Relaxed crystal structures

CrV2O6 (Pc), relaxed in r2SCAN:
{"group": "Pn", "cell": {"a": 4.537, "b": 4.531, "c": 8.645, "beta": 90.42}, "sites": [["Cr", "2a", 0, 0.7578, 0], ["V", "2a", 0.0004, 0.7981, 0.3345], ["V", "2a", 1.0044, 0.6982, 0.6602], ["O", "2a", 0.3038, 0.0543, 0.0007], ["O", "2a", 0.6925, 0.4544, 0.0032], ["O", "2a", 0.2988, 0.0468, 0.3307], ["O", "2a", 0.6897, 0.4446, 0.3257], ["O", "2a", 0.3028, 0.0475, 0.6702], ["O", "2a", 0.6981, 0.4503, 0.6682]]}

V2ReO6 (P-31m), relaxed in r2SCAN:
{"group": "P-31m", "cell": {"a": 4.852, "c": 4.423}, "sites": [["Re", "1a", 0, 0, 0], ["V", "2d", "1/3", "2/3", 0.5], ["O", "6k", 0.3274, 0, 0.2555]]}

MnCr2O6 (C2/m), relaxed in r2SCAN:
{"group": "C2/m", "cell": {"a": 13.559, "b": 2.91, "c": 4.508, "beta": 89.41}, "sites": [["Mn", "2a", 0, 0, 0], ["Cr", "4i", 0.6561, 0, 0.4964], ["O", "4i", 0.0997, 0, 0.2856], ["O", "4i", 0.5609, 0, 0.7993], ["O", "4i", 0.222, 0, 0.6935]]}

MnCr2O6 (Pnnm), relaxed in r2SCAN:
{"group": "Pnnm", "cell": {"a": 13.204, "b": 4.404, "c": 2.886}, "sites": [["Mn", "2a", 0, 0, 0], ["Cr", "4g", 0.3332, -0.0019, 0], ["O", "4g", 0.1004, 0.3034, 0], ["O", "4g", 0.4345, 0.3069, 0], ["O", "4g", 0.7681, 0.3032, 0]]}
